Relaxed point defects in Cd3I5 (C2/m)

Each is one defect in a periodic cell, named by the atoms that it adds and removes. Nearby atoms may have rearranged, and its site needn't be the most stable one. Unless it was free, the lattice is the bulk crystal's, which may come from another functional.

One Cd vacancy (Cd23I40), relaxed in r2SCAN+rVV10:
63
Lattice="0.5848 -8.4625 -6.8154 0.5848 -25.3876 -6.8154 -20.1376 2.1156 -6.8396" pbc="T T T"
I -17.14 -25.369 -15.857
I -17.141 -21.176 -15.857
I -13.271 -27.41 -15.842
I -13.383 -23.272 -15.724
I -9.655 -29.668 -15.343
I -5.966 -31.742 -15.039
Cd -15.117 -17.177 -14.906
Cd -18.417 -18.895 -14.366
Cd -18.42 -10.722 -14.367
Cd -14.717 -25.409 -14.1
Cd -18.324 -23.272 -14.149
Cd -14.717 -21.138 -14.098
Cd -11.041 -23.273 -13.813
Cd -11.012 -27.562 -13.72
Cd -11.015 -18.977 -13.711
Cd -7.336 -25.385 -13.444
Cd -3.603 -27.516 -13.12
I -18.089 -14.808 -12.868
I -15.936 -18.705 -12.64
I -15.936 -10.919 -12.643
I -15.939 -23.273 -12.383
I -12.4 -21.156 -12.193
I -12.337 -16.922 -12.177
I -12.324 -12.69 -12.179
I -8.701 -23.28 -11.847
I -8.659 -19.042 -11.813
I -8.562 -14.803 -11.756
I -4.907 -25.386 -11.543
I -4.99 -21.157 -11.512
I -1.158 -27.603 -11.152
I -1.161 -23.172 -11.151
I -18.049 -8.616 -9.623
I -18.057 -4.077 -9.626
I -13.854 -10.676 -9.023
I -14.248 -6.345 -8.649
I -10.243 -16.956 -8.53
I -10.233 -12.664 -8.52
I -10.259 -8.403 -8.524
I -6.511 -19.017 -8.223
I -6.511 -14.829 -8.205
I -6.562 -10.569 -8.218
Cd -15.708 -3.981 -8.099
I -2.939 -21.137 -7.962
I -2.946 -12.712 -7.954
I -2.931 -8.465 -7.979
I -2.632 -16.923 -7.839
Cd -11.521 -6.346 -6.718
Cd -7.917 -12.7 -6.616
Cd -7.915 -8.465 -6.611
Cd -7.897 -4.219 -6.637
Cd -4.19 -14.791 -6.289
Cd -4.23 -10.575 -6.311
Cd -4.226 -6.351 -6.315
Cd -0.561 -8.465 -6.151
Cd -0.524 -21.214 -6.146
Cd -0.525 -12.633 -6.143
Cd -0.622 -16.924 -5.753
I -12.987 -0.003 -5.379
I -9.226 -2.107 -5.01
I -5.527 -8.466 -4.682
I -5.55 -4.223 -4.704
I -1.793 -10.575 -4.471
I -1.79 -6.351 -4.474
